Relaxed structures from a DFT study of interstitial F at the Σ9 (221)[1-10] symmetric tilt grain boundary in CsCl-type RuAl

They can include metastable forms and reference structures, such as a clean host or a free molecule. Learned potentials proposed many of the starting structures, and made any amorphous part.

A slab (Al72FRu72, net moment 8.3 μB), relaxed in r2SCAN with the first 21 atoms held:
145
Lattice="6.328 6.328 0 -6.328 6.328 0 0 0 36.23" pbc="T T F"
Al -2.109 6.254 15.664
Al 2.109 6.254 15.664
Al 0 12.582 15.664
Ru -4.219 7.867 16.067
Ru 0 7.867 16.067
Ru 4.219 7.867 16.067
Ru -2.109 4.2 17.331
Ru 2.109 4.2 17.331
Al -4.219 5.71 17.33
Al 0 5.71 17.33
Al 4.219 5.71 17.33
Ru 0 10.528 17.331
Al 0 2.807 17.37
Al -2.109 9.135 17.37
Al 2.109 9.135 17.37
Ru -4.219 7.859 18.601
Ru 0 7.859 18.601
Ru 4.219 7.859 18.601
Al -2.109 6.256 18.995
Al 2.109 6.256 18.995
Al 0 12.584 18.995
Ru -4.22 4.967 6.488
Ru -0.001 4.967 6.488
Ru 4.218 4.967 6.488
Al -0.001 0.103 6.807
Al -2.11 6.431 6.807
Al 2.108 6.431 6.808
Ru -4.22 7.699 7.258
Ru -0.001 7.699 7.258
Ru 4.218 7.699 7.258
Al -0.001 2.72 7.772
Al -2.11 9.048 7.772
Al 2.108 9.048 7.772
Ru -2.111 4.198 8.024
Ru 2.108 4.198 8.024
Ru -0.001 10.526 8.024
Al -4.22 5.65 8.838
Al -0.001 5.65 8.838
Al 4.218 5.65 8.838
Ru -0.001 0.684 9.278
Ru -2.11 7.012 9.278
Ru 2.109 7.011 9.278
Al -2.11 2.109 9.739
Al 2.109 2.109 9.739
Al -0.001 8.437 9.739
Ru -0.001 3.494 10.201
Ru -2.11 9.822 10.201
Ru 2.109 9.822 10.201
Al -2.11 4.874 10.67
Al 2.109 4.873 10.67
Al 0 11.201 10.669
Ru -4.218 6.319 11.228
Ru 0 6.319 11.228
Ru 4.219 6.319 11.228
Al 0 1.436 11.774
Al -2.109 7.764 11.774
Al 2.109 7.764 11.774
Ru -2.11 2.812 12.232
Ru 2.109 2.812 12.232
Ru 0 9.14 12.232
Al -0.001 4.18 12.684
Al -2.11 10.508 12.684
Al 2.109 10.508 12.684
Ru -2.11 5.631 13.167
Ru 2.108 5.631 13.167
Ru -0.001 11.959 13.167
Al -4.219 7.009 13.649
Al 0 7.009 13.649
Al 4.218 7.009 13.649
Ru 0.001 2.11 14.4
Ru -2.108 8.438 14.4
Ru 2.11 8.438 14.4
Al -2.109 3.613 14.674
Al 2.11 3.613 14.674
Al 0.001 9.941 14.674
Ru -4.218 4.896 15.14
Ru 0 4.896 15.14
Ru 4.219 4.896 15.14
Ru -4.219 4.891 19.518
Ru 0.001 4.889 19.517
Ru 4.218 4.889 19.517
Al -2.109 3.608 19.981
Al 2.109 3.605 19.987
Al -0.001 9.936 19.981
Ru 0 2.096 20.279
Ru -2.11 8.424 20.28
Ru 2.109 8.426 20.278
Al -4.219 6.987 21.033
Al 0 6.987 21.029
Al 4.217 6.987 21.029
Ru -2.11 5.623 21.489
Ru 2.108 5.622 21.49
Ru -0.001 11.951 21.489
Al 0.001 4.187 21.973
Al -2.112 10.515 21.973
Al 2.109 10.517 21.974
Ru -2.109 2.798 22.418
Ru 2.109 2.794 22.429
Ru -0.001 9.126 22.418
Al -0.002 1.424 22.898
Al -2.109 7.752 22.898
Al 2.109 7.755 22.898
Ru -4.219 6.321 23.487
Ru 0 6.32 23.475
Ru 4.217 6.32 23.476
Al -2.107 4.88 23.952
Al 2.109 4.883 23.958
Al -0.003 11.208 23.952
Ru 0.004 3.504 24.438
Ru -2.113 9.832 24.438
Ru 2.109 9.834 24.442
Al -2.108 2.122 24.907
Al 2.11 2.114 24.948
Al -0.001 8.45 24.907
Ru 0.002 0.679 25.409
Ru -2.111 7.007 25.41
Ru 2.109 7.012 25.411
Al -4.219 5.594 25.989
Al -0.003 5.582 25.967
Al 4.221 5.582 25.968
Ru -2.118 4.212 26.439
Ru 0.008 10.54 26.439
Ru 2.109 4.214 26.451
Al 0.003 2.788 26.887
Al -2.113 9.116 26.887
Al 2.109 9.124 26.926
Ru 0 7.711 27.347
Ru 4.217 7.711 27.347
Ru -4.219 7.695 27.44
Al 0.003 0.008 27.897
Al -2.113 6.336 27.898
Al 2.108 6.319 27.896
Ru -4.219 4.865 28.498
Ru -0.022 4.907 28.489
Ru 4.239 4.908 28.49
Al -2.138 3.472 28.853
Al 2.109 3.521 28.889
Al 0.029 9.8 28.853
Ru -0.016 2.168 29.341
Ru -2.093 8.497 29.342
Ru 2.109 8.368 29.38
Al -0.055 7.089 29.733
Al 4.272 7.09 29.734
Al -4.218 7.224 29.871
F -4.219 5.756 30.743

A slab (Al72FRu72, net moment 7.7 μB), relaxed in r2SCAN with the first 21 atoms held:
145
Lattice="6.328 6.328 0 -6.328 6.328 0 0 0 36.23" pbc="T T F"
Al -2.109 6.254 15.664
Al 2.109 6.254 15.664
Al 0 12.582 15.664
Ru -4.219 7.867 16.067
Ru 0 7.867 16.067
Ru 4.219 7.867 16.067
Ru -2.109 4.2 17.331
Ru 2.109 4.2 17.331
Al -4.219 5.71 17.33
Al 0 5.71 17.33
Al 4.219 5.71 17.33
Ru 0 10.528 17.331
Al 0 2.807 17.37
Al -2.109 9.135 17.37
Al 2.109 9.135 17.37
Ru -4.219 7.859 18.601
Ru 0 7.859 18.601
Ru 4.219 7.859 18.601
Al -2.109 6.256 18.995
Al 2.109 6.256 18.995
Al 0 12.584 18.995
F 1.633 5.883 5.089
Ru 4.277 4.943 6.499
Ru -4.231 4.972 6.48
Ru 0.007 5.001 6.466
Al 2.146 6.457 6.673
Al 0.013 0.127 6.821
Al -2.119 6.416 6.843
Ru -4.217 7.712 7.273
Ru -0.019 7.696 7.29
Ru 4.223 7.699 7.269
Al 0.006 2.759 7.768
Al -2.116 9.044 7.798
Al 2.102 9.049 7.755
Ru -2.107 4.184 8.015
Ru 2.122 4.222 8.028
Ru -0.012 10.534 8.03
Al -4.219 5.647 8.833
Al -0.015 5.631 8.827
Al 4.221 5.657 8.843
Ru 2.101 7.001 9.238
Ru 0.004 0.696 9.285
Ru -2.113 7.008 9.299
Al 2.11 2.117 9.745
Al 0 8.436 9.742
Al 4.208 8.436 9.74
Ru -0.001 3.494 10.206
Ru -2.111 9.827 10.209
Ru 2.103 9.822 10.194
Al -2.115 4.862 10.667
Al 2.107 4.884 10.667
Al 0 11.205 10.669
Ru -4.218 6.317 11.228
Ru -0.005 6.314 11.225
Ru 4.219 6.32 11.23
Al 2.106 7.754 11.745
Al 0.001 1.437 11.779
Al -2.111 7.766 11.784
Ru -2.114 2.81 12.233
Ru 2.108 2.817 12.232
Ru 0 9.139 12.232
Al -0.003 4.18 12.687
Al -2.11 10.51 12.688
Al 2.107 10.505 12.683
Ru -2.112 5.629 13.166
Ru 2.107 5.634 13.166
Ru -0.001 11.959 13.167
Al -4.219 7.01 13.649
Al -0.001 7.008 13.647
Al 4.217 7.009 13.65
Ru 0 2.11 14.402
Ru -2.109 8.438 14.402
Ru 2.109 8.435 14.396
Al -2.11 3.612 14.674
Al 2.109 3.613 14.675
Al 0.001 9.94 14.673
Ru -4.219 4.896 15.14
Ru 0 4.897 15.14
Ru 4.218 4.896 15.141
Ru -4.218 4.89 19.518
Ru 0 4.89 19.518
Ru 4.219 4.89 19.518
Al -2.109 3.607 19.982
Al 2.109 3.607 19.982
Al 0 9.935 19.982
Ru 0 2.097 20.278
Ru -2.11 8.425 20.278
Ru 2.109 8.425 20.278
Al -4.219 6.988 21.029
Al 0 6.988 21.029
Al 4.218 6.988 21.029
Ru -2.11 5.624 21.489
Ru 2.109 5.624 21.489
Ru 0 11.951 21.489
Al 0 4.188 21.975
Al -2.109 10.516 21.975
Al 2.109 10.515 21.975
Ru -2.109 2.798 22.42
Ru 2.11 2.797 22.42
Ru 0 9.125 22.42
Al 0 1.427 22.899
Al -2.109 7.755 22.899
Al 2.109 7.755 22.899
Ru -4.219 6.321 23.477
Ru 0 6.321 23.477
Ru 4.218 6.321 23.477
Al -2.109 4.882 23.954
Al 2.109 4.881 23.954
Al 0 11.209 23.954
Ru 0 3.506 24.443
Ru -2.109 9.834 24.443
Ru 2.11 9.834 24.443
Al -2.109 2.122 24.914
Al 2.11 2.122 24.914
Al 0.001 8.45 24.914
Ru 0.001 0.68 25.41
Ru -2.108 7.008 25.41
Ru 2.11 7.008 25.41
Al -4.218 5.585 25.973
Al 0.001 5.585 25.973
Al 4.219 5.585 25.973
Ru -2.109 4.216 26.447
Ru 2.11 4.216 26.447
Ru 0 10.544 26.447
Al 0 2.787 26.903
Al -2.109 9.115 26.903
Al 2.109 9.115 26.903
Ru -4.218 7.711 27.359
Ru 0 7.711 27.359
Ru 4.219 7.711 27.359
Al 0 0 27.901
Al -2.109 6.328 27.901
Al 2.109 6.328 27.901
Ru -4.219 4.894 28.494
Ru 0 4.894 28.494
Ru 4.218 4.894 28.494
Al -2.109 3.473 28.87
Al 2.11 3.473 28.87
Al 0 9.801 28.87
Ru 0.001 2.109 29.372
Ru -2.109 8.437 29.372
Ru 2.11 8.437 29.372
Al -4.219 7.09 29.735
Al 0 7.09 29.735
Al 4.219 7.09 29.735

A slab (Al72FRu72, net moment 8.3 μB), relaxed in r2SCAN with the first 21 atoms held:
145
Lattice="6.328 6.328 0 -6.328 6.328 0 0 0 36.23" pbc="T T F"
Al -2.109 6.254 15.664
Al 2.109 6.254 15.664
Al 0 12.582 15.664
Ru -4.219 7.867 16.067
Ru 0 7.867 16.067
Ru 4.219 7.867 16.067
Ru -2.109 4.2 17.331
Ru 2.109 4.2 17.331
Al -4.219 5.71 17.33
Al 0 5.71 17.33
Al 4.219 5.71 17.33
Ru 0 10.528 17.331
Al 0 2.807 17.37
Al -2.109 9.135 17.37
Al 2.109 9.135 17.37
Ru -4.219 7.859 18.601
Ru 0 7.859 18.601
Ru 4.219 7.859 18.601
Al -2.109 6.256 18.995
Al 2.109 6.256 18.995
Al 0 12.584 18.995
Ru -4.219 4.967 6.489
Ru -0.001 4.967 6.489
Ru 4.218 4.967 6.489
Al 0 0.103 6.808
Al -2.11 6.431 6.808
Al 2.109 6.431 6.808
Ru -4.219 7.699 7.258
Ru 0 7.699 7.258
Ru 4.218 7.698 7.258
Al -0.001 2.72 7.772
Al -2.11 9.048 7.772
Al 2.109 9.048 7.772
Ru -2.11 4.199 8.024
Ru 2.108 4.198 8.024
Ru -0.001 10.526 8.024
Al -4.219 5.65 8.838
Al 0 5.65 8.838
Al 4.218 5.65 8.838
Ru 0 0.684 9.279
Ru -2.109 7.012 9.279
Ru 2.109 7.012 9.279
Al -2.109 2.109 9.739
Al 2.109 2.109 9.739
Al 0 8.437 9.739
Ru 0 3.494 10.201
Ru -2.109 9.822 10.201
Ru 2.109 9.822 10.201
Al -2.109 4.874 10.67
Al 2.11 4.873 10.67
Al 0 11.201 10.67
Ru -4.218 6.319 11.228
Ru 0.001 6.319 11.228
Ru 4.219 6.319 11.228
Al 0.001 1.436 11.774
Al -2.109 7.764 11.774
Al 2.11 7.764 11.774
Ru -2.109 2.812 12.232
Ru 2.11 2.812 12.232
Ru 0 9.14 12.232
Al 0 4.181 12.684
Al -2.109 10.509 12.684
Al 2.109 10.508 12.684
Ru -2.11 5.631 13.167
Ru 2.109 5.631 13.167
Ru -0.001 11.959 13.167
Al -4.218 7.009 13.649
Al 0 7.009 13.649
Al 4.219 7.009 13.649
Ru 0.001 2.11 14.4
Ru -2.108 8.438 14.4
Ru 2.11 8.438 14.4
Al -2.108 3.613 14.674
Al 2.11 3.613 14.674
Al 0.001 9.941 14.674
Ru -4.218 4.896 15.14
Ru 0 4.896 15.14
Ru 4.219 4.896 15.14
Ru -4.219 4.89 19.517
Ru 0 4.889 19.518
Ru 4.218 4.889 19.517
Al -2.11 3.608 19.981
Al 2.109 3.605 19.988
Al 0 9.935 19.981
Ru -0.001 2.097 20.281
Ru -2.11 8.425 20.28
Ru 2.109 8.425 20.279
Al -4.22 6.989 21.03
Al -0.001 6.987 21.029
Al 4.218 6.987 21.028
Ru -2.111 5.624 21.488
Ru 2.108 5.624 21.49
Ru -0.001 11.952 21.488
Al 0 4.188 21.977
Al -2.112 10.514 21.974
Al 2.108 10.517 21.973
Ru -2.11 2.798 22.419
Ru 2.107 2.794 22.43
Ru -0.001 9.125 22.418
Al -0.004 1.424 22.904
Al -2.11 7.754 22.901
Al 2.109 7.756 22.9
Ru -4.221 6.324 23.478
Ru -0.001 6.323 23.477
Ru 4.216 6.319 23.474
Al -2.108 4.886 23.95
Al -0.003 11.213 23.949
Al 2.107 4.88 23.953
Ru 0.001 3.502 24.448
Ru -2.113 9.835 24.442
Ru 2.109 9.841 24.439
Al -2.111 2.119 24.91
Al 2.109 2.11 24.947
Al 0 8.452 24.911
Ru 0 0.679 25.419
Ru -2.108 7.009 25.414
Ru 2.109 7.003 25.41
Al -4.219 5.606 25.976
Al -0.001 5.585 25.97
Al 4.217 5.591 25.97
Ru -2.115 4.22 26.434
Ru 2.109 4.213 26.445
Ru 0 10.551 26.434
Al -0.003 2.779 26.909
Al -2.114 9.115 26.895
Al 2.105 9.11 26.882
Ru -4.228 7.708 27.44
Ru 0.004 7.713 27.354
Ru 4.209 7.721 27.354
Al -0.004 0.01 27.918
Al -2.098 6.327 27.901
Al 2.099 6.315 27.908
Ru -4.21 4.876 28.478
Ru -0.016 4.866 28.481
Ru 4.231 4.904 28.49
Al -2.115 3.47 28.862
Al 2.123 3.491 28.867
Al 0.016 9.839 28.861
Ru -2.07 8.471 29.347
Ru -0.052 2.153 29.414
Ru 2.1 8.454 29.353
Al -0.002 7.077 29.72
Al 4.18 7.089 29.724
Al -4.072 7.026 29.822
F -5.204 7.352 31.078

A slab (Al72FRu72, net moment 8.3 μB), relaxed in r2SCAN with the first 21 atoms held:
145
Lattice="6.328 6.328 0 -6.328 6.328 0 0 0 36.23" pbc="T T F"
Al -2.109 6.254 15.664
Al 2.109 6.254 15.664
Al 0 12.582 15.664
Ru -4.219 7.867 16.067
Ru 0 7.867 16.067
Ru 4.219 7.867 16.067
Ru -2.109 4.2 17.331
Ru 2.109 4.2 17.331
Al -4.219 5.71 17.33
Al 0 5.71 17.33
Al 4.219 5.71 17.33
Ru 0 10.528 17.331
Al 0 2.807 17.37
Al -2.109 9.135 17.37
Al 2.109 9.135 17.37
Ru -4.219 7.859 18.601
Ru 0 7.859 18.601
Ru 4.219 7.859 18.601
Al -2.109 6.256 18.995
Al 2.109 6.256 18.995
Al 0 12.584 18.995
Ru -4.216 4.966 6.488
Ru 0.003 4.966 6.489
Ru 4.222 4.966 6.489
Al 0.004 0.102 6.807
Al -2.107 6.43 6.808
Al 2.113 6.43 6.808
Ru -4.216 7.698 7.258
Ru 0.003 7.698 7.258
Ru 4.222 7.698 7.258
Al 0.002 2.72 7.773
Al -2.106 9.048 7.772
Al 2.112 9.048 7.772
Ru -2.107 4.198 8.024
Ru 2.112 4.198 8.023
Ru 0.002 10.526 8.024
Al -4.216 5.65 8.837
Al 0.002 5.65 8.838
Al 4.221 5.65 8.838
Ru 0.003 0.683 9.279
Ru -2.107 7.011 9.279
Ru 2.112 7.011 9.279
Al -2.107 2.109 9.739
Al -4.216 8.437 9.739
Al 0.002 8.437 9.739
Ru 0.003 3.494 10.201
Ru -2.107 9.822 10.201
Ru 2.112 9.822 10.201
Al -2.107 4.873 10.67
Al 2.112 4.873 10.67
Al 0.002 11.201 10.67
Ru -4.216 6.319 11.228
Ru 0.003 6.319 11.228
Ru 4.221 6.319 11.228
Al 0.002 1.435 11.774
Al -2.107 7.763 11.774
Al 2.111 7.763 11.774
Ru -2.108 2.812 12.232
Ru 2.111 2.812 12.232
Ru 0.002 9.14 12.232
Al 0.001 4.18 12.684
Al -2.108 10.508 12.684
Al 2.11 10.508 12.684
Ru -2.109 5.631 13.167
Ru 2.11 5.631 13.167
Ru 0.001 11.959 13.167
Al -4.218 7.009 13.649
Al 0.001 7.009 13.649
Al 4.22 7.009 13.649
Ru 0.002 2.11 14.4
Ru -2.108 8.438 14.4
Ru 2.112 8.438 14.4
Al -2.108 3.613 14.673
Al 2.111 3.612 14.674
Al 0.002 9.94 14.674
Ru -4.218 4.896 15.14
Ru 0.001 4.896 15.14
Ru 4.219 4.896 15.14
Ru -4.218 4.892 19.518
Ru 0 4.89 19.518
Ru 4.218 4.89 19.518
Al -2.11 3.608 19.98
Al 2.109 3.607 19.984
Al 0.001 9.936 19.981
Ru 0 2.098 20.277
Ru -2.109 8.426 20.277
Ru 2.107 8.425 20.279
Al -4.22 6.991 21.03
Al 0 6.987 21.032
Al 4.217 6.987 21.026
Ru -2.111 5.624 21.487
Ru 2.107 5.623 21.494
Ru -0.001 11.951 21.488
Al -0.001 4.19 21.974
Al -2.111 10.516 21.976
Al 2.109 10.516 21.973
Ru -2.108 2.796 22.416
Ru 2.107 2.8 22.424
Ru -0.003 9.126 22.419
Al 0.001 1.426 22.896
Al -2.112 7.757 22.891
Al 2.108 7.757 22.899
Ru -4.221 6.323 23.477
Ru -0.002 6.321 23.482
Ru 4.216 6.321 23.473
Al -2.111 4.881 23.946
Al 2.11 4.878 23.97
Al -0.003 11.209 23.955
Ru 0.002 3.506 24.44
Ru -2.114 9.832 24.446
Ru 2.109 9.838 24.439
Al -2.112 2.121 24.904
Al 2.108 2.125 24.926
Al 0.002 8.457 24.915
Ru 0.004 0.68 25.405
Ru -2.107 7.013 25.397
Ru 2.106 7.003 25.41
Al -4.217 5.602 25.973
Al -0.002 5.574 25.981
Al 4.216 5.58 25.959
Ru -2.112 4.221 26.431
Ru 0.009 10.546 26.447
Ru 2.102 4.211 26.498
Al -0.014 2.789 26.893
Al -2.093 9.101 26.905
Al 2.109 9.11 26.898
Ru 4.22 7.702 27.342
Ru -4.226 7.737 27.387
Ru 0.013 7.699 27.352
Al 0.003 0.03 27.909
Al -2.116 6.322 27.872
Al 2.122 6.316 27.909
Ru -4.235 4.901 28.478
Ru -0.076 4.88 28.518
Ru 4.272 4.885 28.462
Al -2.178 3.466 28.827
Al 2.256 3.493 28.94
Al 0.025 9.784 28.882
Ru -0.072 2.161 29.345
Ru -2.064 8.375 29.381
Ru 2.127 8.408 29.375
Al -4.238 7.069 29.732
Al 0.047 7.091 29.728
Al 4.249 7.059 29.714
F 1.225 3.931 30.316
